Relaxed structures from a DFT study of Cl on C's site in B4C (Cm)

They can include metastable forms and reference structures, such as a clean host or a free molecule. Learned potentials proposed many of the starting structures, and made any amorphous part.

A periodic cell (B252C62Cl, charge -2, atomic moments summing to 0.6 μB), relaxed in r2SCAN:
315
Lattice="1.4589 0 13.2618 -10.6971 -8.391 -4.4211 10.6971 -8.391 4.4211" pbc="T T T"
B -8.314 -9.3 -3.109
B -8.32 -7.485 -3.114
B -5.321 -9.731 -2.11
B -5.354 -7.04 -2.118
B -8.956 -8.39 -1.763
B -4.48 -11.209 -1.61
B -4.503 -5.574 -1.607
B -6.276 -11.167 -1.508
B -6.296 -5.611 -1.512
C -4.988 -8.376 -1.382
B -3.492 -8.22 -0.768
B -2.275 -10.718 -0.722
B -2.341 -6.14 -0.49
Cl -7.659 -8.387 -0.437
C -3.632 -11.262 -0.282
C -2.353 -9.235 -0.302
C -3.678 -5.521 -0.281
C -2.658 -13.992 -0.014
B -0.048 -5.614 0.003
C -2.663 -2.796 -0.004
B -4.83 -8.311 0.165
B 0.856 -15.339 0.511
B -3.536 -12.572 0.52
B 0.849 -12.606 0.515
B -3.689 -9.842 0.485
B 0.858 -9.766 0.52
B 0.838 -7.027 0.535
B -3.596 -6.936 0.504
B -3.542 -4.221 0.535
B 0.86 -4.174 0.525
B 0.859 -1.45 0.516
B -7.834 -9.921 0.619
B -7.844 -6.854 0.616
B -2.01 -14.887 1.349
B -2.012 -13.087 1.343
B 2.372 -12.098 1.34
B 2.376 -10.299 1.34
B -1.914 -9.191 1.257
B 2.367 -6.494 1.346
B 2.379 -4.688 1.347
B -0.588 -15.873 1.43
B -0.593 -12.09 1.429
B -6.351 -10.331 1.426
B -2.027 -7.333 1.386
B -6.378 -6.434 1.449
B -0.574 -4.663 1.447
B -2.014 -3.692 1.351
B -2.012 -1.894 1.352
B -0.586 -0.914 1.433
B -0.572 -10.267 1.471
B -5.002 -9.293 1.524
B -0.589 -6.453 1.502
B -5.053 -7.432 1.558
B -3.428 -9.786 2.243
B 0.926 -15.336 2.258
B -3.44 -12.568 2.275
B 0.932 -12.606 2.265
B 5.305 -12.569 2.278
B -7.816 -9.784 2.328
B 0.954 -9.773 2.271
B 5.309 -9.818 2.278
B -7.829 -6.995 2.325
B 0.942 -7.008 2.283
B 5.311 -6.973 2.275
B -3.463 -6.936 2.304
B -3.446 -4.197 2.286
B 0.948 -4.167 2.276
B 5.319 -4.217 2.281
B 0.929 -1.445 2.264
B -2.575 -8.36 2.748
B -2.567 -13.989 2.793
B 1.82 -11.195 2.787
B 6.183 -8.396 2.794
B 1.824 -5.587 2.796
B -2.568 -2.786 2.797
B 0.022 -11.192 2.903
B -4.373 -8.354 2.943
B 4.389 -8.393 2.901
B 0.035 -5.573 2.924
C 1.064 -13.985 3.099
C -3.292 -11.181 3.084
C 5.444 -11.186 3.108
C -7.699 -8.39 3.117
C 1.067 -8.393 3.095
C 5.449 -5.604 3.103
C -3.32 -5.544 3.13
C 1.075 -2.791 3.11
B -4.637 -11.151 3.54
B -0.301 -8.398 3.506
B -0.288 -13.959 3.565
B 4.102 -11.19 3.568
B -9.034 -8.402 3.631
B 8.467 -8.399 3.574
B -4.663 -5.622 3.567
B 4.108 -5.595 3.566
B -0.28 -2.823 3.57
C -1.616 -13.991 4.086
C -5.97 -11.196 4.096
C 2.766 -11.185 4.083
C -1.622 -8.392 4.06
C 7.132 -8.393 4.084
C -6 -5.596 4.103
C 2.774 -5.596 4.087
C -1.611 -2.796 4.088
B 1.912 -13.944 4.427
C 3.688 -13.942 4.424
B -2.444 -11.189 4.409
C -0.707 -11.189 4.392
B 6.303 -11.172 4.443
B -6.815 -8.399 4.441
C -5.077 -8.389 4.423
B 1.93 -8.389 4.415
C 3.671 -8.389 4.392
B 10.683 -8.397 4.421
B -2.441 -5.582 4.426
C -0.702 -5.587 4.404
B 6.307 -5.618 4.437
B 1.926 -2.834 4.434
C 3.705 -2.836 4.426
B -1.572 -12.622 4.942
B 2.814 -9.822 4.941
B -1.57 -9.749 4.928
B -1.569 -7.032 4.928
B 2.817 -6.959 4.942
B 2.807 -12.525 4.959
B -5.94 -9.834 4.958
B 7.183 -9.745 4.955
B -5.952 -6.959 4.963
B 7.184 -7.04 4.954
B 2.817 -4.256 4.964
B -1.564 -4.159 4.956
B -0.054 -15.886 5.776
B 4.311 -13.044 5.806
B -3.013 -12.099 5.849
B -0.071 -12.083 5.758
B -3.01 -10.282 5.848
B -0.061 -10.287 5.758
B -4.433 -9.292 5.778
B 1.37 -9.3 5.846
B 4.321 -9.285 5.763
B -4.436 -7.491 5.78
B 1.37 -7.479 5.845
B 4.323 -7.495 5.766
B -0.059 -6.496 5.762
B -0.063 -4.699 5.777
B 4.325 -3.732 5.802
B -0.049 -0.902 5.776
B 1.354 -14.879 5.869
B 1.348 -13.057 5.864
B 5.735 -12.059 5.886
B 5.743 -10.255 5.87
B -7.393 -9.321 5.867
B -7.395 -7.492 5.866
B -3.01 -6.501 5.852
B 5.745 -6.524 5.869
B -3.006 -4.684 5.864
B 5.742 -4.72 5.876
B 1.363 -3.724 5.873
B 1.365 -1.906 5.877
B -1.499 -12.613 6.69
B 2.859 -12.54 6.715
B -5.867 -9.819 6.707
B -1.498 -9.767 6.68
B 2.89 -9.808 6.686
B 7.259 -9.752 6.706
B -5.874 -6.974 6.707
B -1.497 -7.021 6.681
B 2.889 -6.971 6.688
B 7.26 -7.023 6.706
B -1.493 -4.176 6.706
B 2.875 -4.24 6.719
B -0.624 -11.193 7.198
B -4.988 -8.395 7.229
B 3.764 -8.391 7.205
B -0.622 -5.603 7.215
B 3.722 -13.947 7.265
B -2.419 -11.192 7.321
B 6.339 -11.171 7.338
B -6.791 -8.399 7.325
B 1.979 -8.386 7.303
B 10.692 -8.391 7.323
B -2.418 -5.597 7.329
B 6.338 -5.601 7.338
B 3.75 -2.828 7.258
B 1.935 -13.967 7.35
B 1.95 -2.824 7.362
C -1.369 -13.988 7.524
C -5.74 -11.192 7.535
C 3.023 -11.168 7.529
C -1.359 -8.393 7.496
C 7.405 -8.388 7.538
C -5.746 -5.597 7.53
C 3.005 -5.611 7.537
C -1.366 -2.803 7.538
B 1.678 -11.193 7.991
B -2.687 -8.392 8.021
B 6.053 -8.389 7.987
B 1.663 -5.622 8.024
C 0.337 -11.229 8.465
C -4.031 -8.394 8.512
C 4.716 -8.394 8.497
C 0.32 -5.601 8.504
C 1.222 -13.989 8.832
C -3.134 -11.204 8.818
B 3.903 -11.188 8.843
C 5.631 -11.188 8.827
C -7.52 -8.396 8.804
B -0.451 -8.403 8.79
C 1.287 -8.396 8.768
C 10 -8.394 8.827
C -3.14 -5.59 8.82
C 5.621 -5.601 8.828
B -0.503 -13.991 8.854
B -4.863 -11.183 8.857
B 8.266 -8.394 8.855
B -4.872 -5.604 8.853
B 3.889 -5.602 8.852
B -0.501 -2.823 8.869
C 1.223 -2.831 8.852
B 0.442 -9.848 9.293
B 0.371 -15.429 9.379
B -3.999 -12.626 9.375
B 0.367 -12.555 9.379
B 4.763 -12.628 9.376
B -3.966 -9.753 9.389
B 4.777 -9.754 9.368
B 9.141 -9.834 9.376
B -3.977 -7.033 9.387
B 0.403 -6.974 9.351
B 4.765 -7.037 9.373
B 9.137 -6.954 9.376
B 0.352 -4.274 9.411
B -4.006 -4.165 9.373
B 4.76 -4.162 9.377
B 0.369 -1.389 9.39
B 1.944 -9.3 10.117
B 1.879 -14.889 10.196
B 1.871 -13.08 10.199
B -2.485 -12.105 10.19
B 6.27 -12.091 10.195
B -2.449 -10.317 10.174
B 6.274 -10.293 10.198
B -0.992 -9.351 10.167
B -1.032 -7.513 10.222
B 1.915 -7.494 10.164
B -2.469 -6.488 10.185
B 6.269 -6.499 10.199
B -2.496 -4.697 10.194
B 6.266 -4.699 10.194
B 1.853 -3.755 10.235
B 1.875 -1.938 10.21
B -1.072 -14.902 10.281
B -1.072 -13.087 10.284
B 3.313 -12.096 10.274
B -5.411 -10.261 10.299
B 3.34 -10.281 10.259
B 7.698 -9.307 10.283
B 7.695 -7.487 10.284
B -5.426 -6.522 10.293
B 3.323 -6.512 10.276
B 3.309 -4.7 10.287
B -1.086 -3.725 10.3
B -1.075 -1.909 10.293
B 0.567 -9.887 11.002
B 0.442 -15.414 11.124
B 4.828 -12.612 11.121
B 0.422 -12.547 11.145
B 4.835 -9.769 11.119
B 9.212 -9.823 11.129
B 0.482 -7.004 11.106
B 4.832 -7.023 11.123
B 9.208 -6.972 11.126
B 4.827 -4.178 11.125
B 0.439 -1.406 11.134
B 0.367 -4.313 11.198
B 1.309 -13.982 11.633
B 5.703 -11.191 11.639
B -0.394 -8.504 11.612
B 1.376 -8.428 11.574
B 10.085 -8.399 11.647
B 5.702 -5.6 11.641
B 3.904 -11.188 11.745
B 1.294 -2.846 11.655
B -0.485 -13.982 11.753
B 8.286 -8.397 11.753
B 3.903 -5.603 11.755
B -0.495 -2.83 11.771
C 0.512 -11.188 11.92
C 4.951 -8.396 11.946
C 0.429 -5.703 12.029
B 3.607 -13.971 12.421
B 7.988 -11.21 12.442
B 3.605 -8.39 12.428
B 7.988 -5.582 12.436
B 3.611 -2.818 12.422
C 2.265 -13.982 12.92
C 6.645 -11.193 12.93
C 2.267 -8.397 12.924
C 11.018 -8.412 12.947
C 6.647 -5.598 12.932
C 2.27 -2.808 12.926
B 1.404 -11.178 13.233
C 3.172 -11.191 13.231
C 7.56 -8.398 13.244
C 3.171 -5.595 13.242
B 5.824 -8.397 13.264
B 6.698 -9.833 13.792
B 6.698 -6.961 13.79
B 8.206 -9.301 14.615
B 8.206 -7.5 14.611
B 5.249 -13.091 14.701
B 5.254 -9.306 14.695
B 5.251 -7.486 14.695
B 5.263 -3.697 14.708
C 11.272 -8.407 16.368

A periodic cell (B252C62Cl, atomic moments summing to 0.6 μB), relaxed in r2SCAN:
315
Lattice="1.4589 0 13.2618 -10.6971 -8.391 -4.4211 10.6971 -8.391 4.4211" pbc="T T T"
B -8.314 -9.294 -3.117
B -8.318 -7.478 -3.12
B -5.329 -9.73 -2.115
B -5.338 -7.037 -2.124
B -8.96 -8.385 -1.776
B -4.477 -11.198 -1.622
B -4.499 -5.573 -1.636
B -6.275 -11.161 -1.511
B -6.287 -5.606 -1.511
C -4.977 -8.377 -1.375
B -2.262 -5.667 -0.762
B -2.231 -10.728 -0.723
B -3.497 -8.311 -0.692
Cl -7.678 -8.377 -0.442
C -3.61 -11.233 -0.296
C -2.318 -9.228 -0.255
C -3.617 -5.554 -0.309
C -2.658 -13.977 -0.023
B -0.025 -5.594 -0.002
C -2.659 -2.788 -0.022
B -4.854 -8.277 0.171
B 0.858 -15.332 0.505
B -3.526 -12.557 0.514
B 0.857 -12.606 0.513
B -3.693 -9.844 0.502
B 0.859 -9.761 0.52
B -3.607 -6.959 0.528
B 0.845 -7.029 0.521
B -3.532 -4.209 0.533
B 0.861 -4.156 0.519
B 0.861 -1.439 0.505
B -7.841 -9.912 0.608
B -7.851 -6.847 0.615
B -2.009 -14.877 1.34
B -2.009 -13.08 1.338
B 2.377 -12.093 1.341
B 2.378 -10.291 1.338
B -1.923 -9.241 1.319
B 2.365 -6.49 1.337
B 2.374 -4.682 1.343
B -2.01 -3.686 1.344
B -2.009 -1.889 1.34
B -0.589 -15.865 1.423
B -0.585 -12.093 1.428
B -6.36 -10.323 1.415
B -2.038 -7.404 1.411
B -6.39 -6.422 1.446
B -0.581 -4.668 1.432
B -0.585 -0.907 1.423
B -0.565 -10.286 1.479
B -5.014 -9.275 1.537
B -0.597 -6.476 1.451
B -5.05 -7.411 1.567
B 0.925 -15.33 2.251
B -3.441 -12.561 2.269
B 0.939 -12.604 2.265
B 5.316 -12.558 2.272
B -7.819 -9.771 2.317
B -3.433 -9.793 2.255
B 0.952 -9.769 2.271
B 5.312 -9.807 2.271
B -7.836 -6.985 2.324
B 0.931 -7.011 2.27
B 5.311 -6.963 2.27
B -3.459 -6.939 2.281
B -3.446 -4.197 2.279
B 0.939 -4.167 2.268
B 5.319 -4.211 2.277
B 0.927 -1.44 2.252
B -2.566 -13.981 2.786
B 1.823 -11.189 2.787
B -2.577 -8.37 2.774
B 6.185 -8.385 2.789
B 1.812 -5.588 2.787
B -2.565 -2.783 2.789
B 0.028 -11.193 2.906
B -4.381 -8.367 2.947
B 4.39 -8.385 2.898
B 0.018 -5.581 2.905
C 1.067 -13.982 3.096
C -3.312 -11.177 3.088
C 5.446 -11.181 3.098
C -7.696 -8.38 3.11
C 1.064 -8.389 3.093
C -3.322 -5.559 3.108
C 5.447 -5.593 3.099
C 1.07 -2.788 3.099
B -0.289 -8.397 3.545
B -0.286 -13.956 3.561
B -4.65 -11.175 3.567
B 4.103 -11.172 3.562
B -9.034 -8.382 3.618
B 8.469 -8.378 3.566
B -4.665 -5.594 3.576
B 4.103 -5.593 3.56
B -0.281 -2.808 3.571
C -1.616 -13.98 4.079
C -5.986 -11.187 4.095
C 2.769 -11.175 4.081
C -1.621 -8.39 4.069
C 7.134 -8.384 4.078
C -6.001 -5.581 4.1
C 2.766 -5.59 4.075
C -1.614 -2.788 4.08
B 1.914 -13.936 4.422
C 3.691 -13.936 4.422
B -2.446 -11.182 4.409
C -0.708 -11.185 4.39
B 6.305 -11.168 4.427
B -6.815 -8.384 4.436
C -5.082 -8.381 4.423
B 1.933 -8.382 4.412
C 3.671 -8.382 4.389
B -2.444 -5.582 4.417
C -0.709 -5.585 4.39
B 6.308 -5.603 4.429
B 1.924 -2.828 4.421
C 3.702 -2.825 4.416
B -1.574 -12.616 4.939
B 2.813 -9.813 4.938
B -1.57 -9.748 4.933
B 7.184 -9.738 4.944
B -1.571 -7.026 4.929
B 2.815 -6.95 4.936
B 7.184 -7.028 4.946
B -1.568 -4.152 4.943
B 2.808 -12.515 4.954
B -5.944 -9.823 4.955
B -5.95 -6.945 4.96
B 2.816 -4.249 4.951
B -0.057 -15.874 5.766
B 4.31 -13.037 5.8
B -3.014 -12.091 5.848
B -0.072 -12.075 5.755
B -3.013 -10.275 5.848
B -0.061 -10.28 5.756
B -4.435 -9.285 5.773
B 1.368 -9.292 5.844
B 4.321 -9.278 5.759
B -4.436 -7.482 5.777
B 1.369 -7.471 5.841
B 4.323 -7.485 5.76
B -3.012 -6.494 5.848
B -0.059 -6.489 5.753
B -0.064 -4.692 5.762
B 4.326 -3.723 5.791
B -0.052 -0.89 5.765
B 1.35 -14.868 5.866
B 1.349 -13.047 5.859
B 5.736 -12.061 5.873
B 5.743 -10.255 5.858
B -7.39 -9.3 5.859
B -7.394 -7.477 5.861
B 5.745 -6.511 5.86
B -3.01 -4.677 5.853
B 5.744 -4.706 5.867
B 1.361 -3.715 5.86
B 1.36 -1.895 5.864
B -1.499 -12.606 6.688
B 2.86 -12.529 6.709
B -5.869 -9.81 6.701
B -1.498 -9.761 6.681
B 2.887 -9.799 6.685
B 7.261 -9.75 6.696
B -5.872 -6.963 6.705
B -1.496 -7.011 6.678
B 2.889 -6.961 6.683
B 7.26 -7.015 6.697
B -1.494 -4.166 6.692
B 2.874 -4.229 6.706
B -0.624 -11.185 7.197
B -4.991 -8.388 7.223
B 3.763 -8.381 7.203
B -0.621 -5.591 7.204
B 3.748 -2.816 7.247
B 1.932 -13.955 7.347
B 3.722 -13.936 7.262
B -2.419 -11.185 7.32
B 6.34 -11.168 7.331
B -6.79 -8.389 7.32
B 1.974 -8.374 7.3
B 10.689 -8.386 7.315
B -2.416 -5.588 7.319
B 6.34 -5.594 7.331
B 1.949 -2.807 7.342
C -1.369 -13.979 7.52
C -5.737 -11.182 7.53
C 3.023 -11.159 7.526
C -1.361 -8.383 7.495
C 7.398 -8.384 7.526
C -5.739 -5.589 7.529
C 3.009 -5.598 7.527
C -1.367 -2.791 7.52
B 1.677 -11.189 7.984
B -2.696 -8.389 7.999
B 6.05 -8.377 7.986
B 1.666 -5.603 8.005
C 0.338 -11.212 8.464
C -4.034 -8.387 8.506
C 4.713 -8.383 8.495
C 0.324 -5.588 8.494
B -0.504 -13.979 8.849
C 1.223 -13.975 8.827
C -3.136 -11.193 8.815
B 3.898 -11.178 8.841
C 5.627 -11.18 8.821
C -7.519 -8.386 8.797
B -0.466 -8.398 8.793
C 1.268 -8.379 8.773
B 8.261 -8.385 8.844
C 9.995 -8.383 8.817
C -3.132 -5.584 8.813
B 3.888 -5.59 8.843
C 5.619 -5.591 8.821
B -0.501 -2.797 8.845
C 1.228 -2.803 8.826
B -4.864 -11.174 8.854
B -4.865 -5.599 8.85
B 0.435 -9.834 9.289
B 0.398 -6.956 9.346
B 0.372 -15.414 9.373
B -3.999 -12.618 9.371
B 4.759 -12.615 9.377
B 0.368 -12.543 9.375
B 9.137 -9.822 9.366
B -3.972 -9.744 9.383
B 4.773 -9.744 9.362
B -3.977 -7.03 9.377
B 4.761 -7.026 9.366
B 9.133 -6.944 9.366
B -3.998 -4.156 9.365
B 0.367 -4.239 9.372
B 4.759 -4.155 9.373
B 0.372 -1.363 9.371
B 1.935 -9.284 10.127
B 1.881 -14.876 10.188
B 1.873 -13.07 10.193
B -2.484 -12.098 10.185
B 6.268 -12.081 10.19
B -2.458 -10.31 10.167
B 6.273 -10.282 10.19
B -1.004 -9.347 10.17
B -1.046 -7.495 10.227
B 1.909 -7.483 10.16
B -2.472 -6.481 10.171
B 6.266 -6.49 10.19
B -2.487 -4.682 10.18
B 6.265 -4.69 10.188
B 1.877 -3.707 10.194
B 1.881 -1.901 10.19
B -1.071 -14.89 10.278
B -1.071 -13.075 10.281
B 3.311 -12.086 10.274
B -5.414 -10.251 10.295
B 3.336 -10.27 10.261
B 7.695 -9.295 10.275
B 7.691 -7.477 10.275
B -5.419 -6.521 10.293
B 3.32 -6.496 10.269
B 3.311 -4.683 10.275
B -1.072 -3.701 10.275
B -1.071 -1.886 10.275
B 0.55 -9.877 11.007
B 0.445 -15.399 11.117
B 4.828 -12.602 11.122
B 0.429 -12.54 11.136
B 4.835 -9.758 11.114
B 9.209 -9.809 11.116
B 0.468 -6.985 11.098
B 4.829 -7.013 11.117
B 9.205 -6.96 11.117
B 0.43 -4.236 11.126
B 4.828 -4.167 11.12
B 0.445 -1.377 11.117
B 1.313 -13.972 11.626
B 5.704 -11.18 11.634
B -0.401 -8.489 11.602
B 1.369 -8.408 11.582
B 10.082 -8.385 11.634
B 5.702 -5.59 11.636
B 1.315 -2.805 11.632
B -0.481 -13.969 11.749
B 3.905 -11.177 11.744
B 8.284 -8.385 11.745
B 3.903 -5.591 11.745
B -0.481 -2.8 11.748
C 0.533 -11.182 11.915
C 4.954 -8.386 11.941
C 0.532 -5.618 11.952
B 3.61 -13.964 12.411
B 7.987 -11.19 12.423
B 3.613 -8.392 12.425
B 7.987 -5.578 12.43
B 3.615 -2.805 12.412
C 2.271 -13.976 12.915
C 6.648 -11.184 12.925
C 2.269 -8.394 12.915
C 11.017 -8.389 12.932
C 6.646 -5.588 12.927
C 2.272 -2.797 12.914
B 1.42 -11.177 13.234
C 3.178 -11.186 13.233
C 7.56 -8.387 13.236
C 3.174 -5.59 13.233
B 5.826 -8.386 13.259
B 6.699 -9.823 13.785
B 6.697 -6.95 13.785
B 8.207 -9.286 14.606
B 8.206 -7.486 14.605
B 5.259 -13.085 14.701
B 5.255 -9.297 14.691
B 5.251 -7.478 14.69
B 5.26 -3.688 14.705
C 11.274 -8.39 16.359
B 12.143 -8.387 17.674

A periodic cell (B252C62Cl, charge +2, atomic moments summing to 0.7 μB), relaxed in r2SCAN:
315
Lattice="1.4589 0 13.2618 -10.6971 -8.391 -4.4211 10.6971 -8.391 4.4211" pbc="T T T"
B -8.321 -9.298 -3.121
B -8.322 -7.482 -3.12
B -5.376 -9.756 -2.143
B -5.379 -7.029 -2.133
B -8.977 -8.39 -1.785
B -4.5 -11.193 -1.642
B -4.5 -5.593 -1.638
B -6.291 -11.179 -1.516
B -6.291 -5.604 -1.514
C -5.102 -8.395 -1.388
B -2.221 -11.188 -0.838
B -3.688 -8.409 -0.77
B -2.215 -5.584 -0.848
Cl -7.739 -8.391 -0.433
C -3.569 -11.169 -0.332
C -3.559 -5.61 -0.334
C -2.65 -13.977 -0.028
B -0.004 -11.185 -0.002
C -2.378 -8.332 -0.023
C -2.649 -2.803 -0.027
B -5.013 -8.459 0.149
B 0.859 -15.336 0.499
B 0.87 -12.62 0.519
B -3.511 -12.545 0.527
B -3.604 -9.806 0.516
B 0.871 -9.75 0.521
B -3.543 -6.979 0.51
B 0.876 -7.028 0.522
B -3.509 -4.237 0.527
B 0.873 -4.159 0.52
B 0.86 -1.444 0.499
B -7.856 -9.924 0.61
B -7.85 -6.858 0.607
B -2.003 -14.878 1.336
B -1.999 -13.079 1.342
B 2.381 -12.09 1.343
B 2.381 -10.287 1.341
B 2.386 -6.491 1.342
B 2.384 -4.689 1.344
B -1.997 -3.701 1.343
B -2.003 -1.902 1.336
B -0.589 -15.868 1.414
B -0.574 -12.096 1.43
B -6.38 -10.34 1.419
B -0.57 -10.284 1.438
B -1.984 -9.297 1.361
B -1.962 -7.479 1.365
B -0.556 -6.493 1.444
B -6.363 -6.442 1.402
B -0.571 -4.684 1.431
B -0.588 -0.913 1.414
B -4.994 -7.467 1.531
B -5.023 -9.319 1.571
B 0.92 -15.332 2.246
B 0.921 -1.447 2.247
B -3.434 -12.561 2.273
B 0.941 -12.605 2.268
B 5.32 -12.563 2.274
B -7.824 -9.783 2.319
B -3.432 -9.811 2.26
B 0.946 -9.763 2.272
B 5.321 -9.813 2.271
B -7.815 -7 2.313
B -3.434 -6.971 2.26
B 0.953 -7.015 2.273
B 5.321 -6.969 2.271
B -3.433 -4.22 2.272
B 0.945 -4.174 2.269
B 5.32 -4.22 2.272
B -2.558 -13.983 2.787
B 1.82 -11.186 2.789
B -2.548 -8.389 2.792
B 6.194 -8.391 2.79
B 1.825 -5.593 2.79
B -2.557 -2.798 2.787
B 0.023 -11.186 2.905
B -4.364 -8.39 2.947
B 4.399 -8.391 2.902
B 0.028 -5.593 2.907
C 1.069 -13.985 3.095
C -3.309 -11.179 3.09
C 5.452 -11.19 3.098
C -7.687 -8.39 3.103
C 1.075 -8.389 3.097
C -3.309 -5.602 3.089
C 5.452 -5.592 3.097
C 1.07 -2.795 3.096
B -0.28 -13.967 3.572
B -4.645 -11.206 3.593
B 4.108 -11.17 3.563
B -9.027 -8.389 3.61
B -0.266 -8.39 3.578
B 8.473 -8.39 3.563
B -4.644 -5.576 3.592
B 4.109 -5.611 3.564
B -0.28 -2.813 3.571
C -1.613 -13.982 4.08
C -5.986 -11.194 4.095
C 2.771 -11.18 4.077
C -1.608 -8.391 4.08
C 7.14 -8.391 4.081
C -5.984 -5.588 4.094
C 2.773 -5.601 4.08
C -1.612 -2.799 4.08
B 1.918 -13.942 4.42
C 3.695 -13.946 4.41
B -2.434 -11.182 4.415
C -0.701 -11.184 4.393
B 6.317 -11.188 4.419
B -6.809 -8.391 4.429
C -5.072 -8.39 4.419
B 1.945 -8.391 4.417
C 3.679 -8.39 4.393
B -2.435 -5.6 4.415
C -0.701 -5.596 4.393
B 6.316 -5.593 4.419
B 1.916 -2.84 4.421
C 3.693 -2.834 4.413
B -1.564 -12.619 4.942
B 2.816 -12.521 4.949
B 2.82 -9.822 4.941
B 7.189 -9.751 4.942
B -1.562 -9.749 4.944
B -1.562 -7.032 4.944
B 2.82 -6.96 4.943
B 7.188 -7.03 4.942
B -1.565 -4.162 4.942
B -5.938 -9.83 4.954
B -5.938 -6.951 4.953
B 2.816 -4.26 4.951
B -0.049 -15.883 5.758
B 4.325 -13.052 5.785
B -3.006 -12.093 5.849
B -0.059 -12.079 5.763
B -0.052 -10.282 5.763
B -4.429 -9.291 5.775
B 1.374 -9.3 5.847
B 4.329 -9.29 5.762
B -4.43 -7.489 5.775
B 1.374 -7.483 5.849
B 4.328 -7.492 5.763
B -0.052 -6.499 5.763
B -3.007 -4.689 5.849
B -0.061 -4.703 5.762
B 4.322 -3.729 5.789
B -0.051 -0.899 5.759
B 1.36 -14.875 5.866
B 1.363 -13.055 5.86
B 5.751 -12.087 5.859
B -3.006 -10.276 5.853
B 5.749 -10.277 5.853
B -7.384 -9.301 5.853
B -7.385 -7.48 5.854
B -3.006 -6.506 5.853
B 5.749 -6.505 5.853
B 5.749 -4.694 5.861
B 1.361 -3.729 5.861
B 1.355 -1.908 5.868
B -1.49 -12.608 6.69
B 2.879 -12.541 6.704
B -5.866 -9.814 6.699
B -1.49 -9.763 6.692
B 2.892 -9.81 6.689
B 7.267 -9.765 6.692
B -5.867 -6.966 6.699
B -1.49 -7.018 6.692
B 2.892 -6.973 6.69
B 7.266 -7.016 6.692
B -1.492 -4.173 6.691
B 2.875 -4.242 6.706
B 3.754 -13.955 7.244
B -0.616 -11.185 7.208
B -4.992 -8.39 7.219
B 3.769 -8.392 7.209
B -0.617 -5.596 7.208
B 1.955 -13.965 7.339
B -2.411 -11.188 7.321
B 6.346 -11.186 7.327
B -6.79 -8.39 7.316
B 1.973 -8.393 7.311
B 10.679 -8.39 7.306
B -2.412 -5.595 7.322
B 6.346 -5.596 7.327
B 1.948 -2.819 7.342
B 3.745 -2.83 7.251
C -1.359 -13.983 7.514
C -5.732 -11.187 7.523
C 3.019 -11.176 7.527
C -1.357 -8.39 7.519
C 7.399 -8.39 7.516
C -5.732 -5.594 7.525
C 3.02 -5.608 7.527
C -1.361 -2.797 7.515
B 1.676 -11.176 8
B -2.701 -8.39 7.995
B 6.055 -8.391 7.991
B 1.676 -5.603 7.998
C 0.335 -11.19 8.494
C -4.04 -8.391 8.503
C 4.718 -8.391 8.499
C 0.335 -5.588 8.491
B -0.495 -13.982 8.839
C 1.236 -13.977 8.82
B -4.862 -11.184 8.844
C -3.129 -11.19 8.813
B 3.897 -11.186 8.842
C 5.627 -11.188 8.818
C -7.518 -8.39 8.794
B -0.473 -8.389 8.827
C 1.264 -8.391 8.796
B 8.262 -8.391 8.839
C 9.995 -8.391 8.81
B -4.863 -5.598 8.846
C -3.131 -5.593 8.816
B 3.898 -5.596 8.842
C 5.628 -5.593 8.818
B -0.497 -2.799 8.841
C 1.233 -2.804 8.821
B 0.405 -9.828 9.349
B 0.408 -6.95 9.343
B 0.379 -15.417 9.367
B -3.992 -12.624 9.364
B 4.765 -12.619 9.375
B 0.379 -12.544 9.363
B 4.772 -9.751 9.363
B 9.137 -9.83 9.362
B -3.983 -9.749 9.367
B -3.985 -7.035 9.371
B 4.773 -7.031 9.363
B 9.138 -6.952 9.362
B -3.993 -4.159 9.366
B 0.378 -4.237 9.364
B 4.766 -4.163 9.376
B 0.378 -1.364 9.368
B 1.89 -14.88 10.185
B 1.891 -13.077 10.184
B -2.482 -12.092 10.18
B 6.274 -12.088 10.188
B -2.475 -10.295 10.174
B 6.277 -10.288 10.186
B 1.925 -9.293 10.157
B -1.028 -7.465 10.247
B 1.927 -7.487 10.153
B -2.476 -6.487 10.176
B 6.278 -6.493 10.185
B -2.484 -4.691 10.183
B 6.274 -4.693 10.188
B 1.891 -3.702 10.184
B 1.889 -1.9 10.184
B -1.063 -14.891 10.273
B -1.064 -13.075 10.271
B 3.319 -12.094 10.276
B -5.43 -10.268 10.281
B 3.332 -10.28 10.267
B -1.031 -9.308 10.251
B 7.698 -9.3 10.273
B 7.698 -7.481 10.273
B -5.431 -6.514 10.283
B 3.335 -6.501 10.266
B 3.319 -4.688 10.275
B -1.064 -3.707 10.273
B -1.064 -1.891 10.275
B 0.453 -15.402 11.112
B 0.45 -12.557 11.112
B 4.836 -12.608 11.12
B 0.495 -9.816 11.092
B 4.842 -9.764 11.113
B 9.213 -9.815 11.112
B 0.503 -6.954 11.083
B 4.843 -7.017 11.113
B 9.215 -6.966 11.112
B 0.453 -4.221 11.113
B 4.837 -4.173 11.12
B 0.453 -1.377 11.112
B 1.327 -13.978 11.628
B 5.713 -11.187 11.634
B 1.407 -8.387 11.593
B 10.09 -8.391 11.628
B 5.714 -5.595 11.634
B 1.328 -2.801 11.627
B -0.469 -13.98 11.743
B 3.915 -11.184 11.745
B -0.349 -8.375 11.695
B 8.293 -8.391 11.743
B 3.917 -5.597 11.745
B -0.468 -2.8 11.744
C 0.58 -11.178 11.939
C 4.977 -8.39 11.935
C 0.588 -5.599 11.937
B 3.618 -13.969 12.406
B 7.994 -11.19 12.418
B 3.641 -8.39 12.422
B 7.995 -5.592 12.417
B 3.619 -2.811 12.405
C 2.278 -13.977 12.913
C 6.657 -11.19 12.926
C 2.299 -8.389 12.919
C 11.025 -8.391 12.927
C 6.658 -5.593 12.925
C 2.279 -2.802 12.913
C 3.189 -11.186 13.235
C 7.57 -8.391 13.236
C 3.193 -5.593 13.236
B 5.839 -8.391 13.26
B 1.459 -5.594 13.26
B 6.707 -9.828 13.785
B 6.708 -6.955 13.785
B 8.215 -9.291 14.605
B 8.216 -7.491 14.605
B 5.261 -13.082 14.699
B 5.263 -9.299 14.692
B 5.264 -7.482 14.692
B 5.263 -3.7 14.697
C 11.276 -8.39 16.351
B 12.143 -8.391 17.666
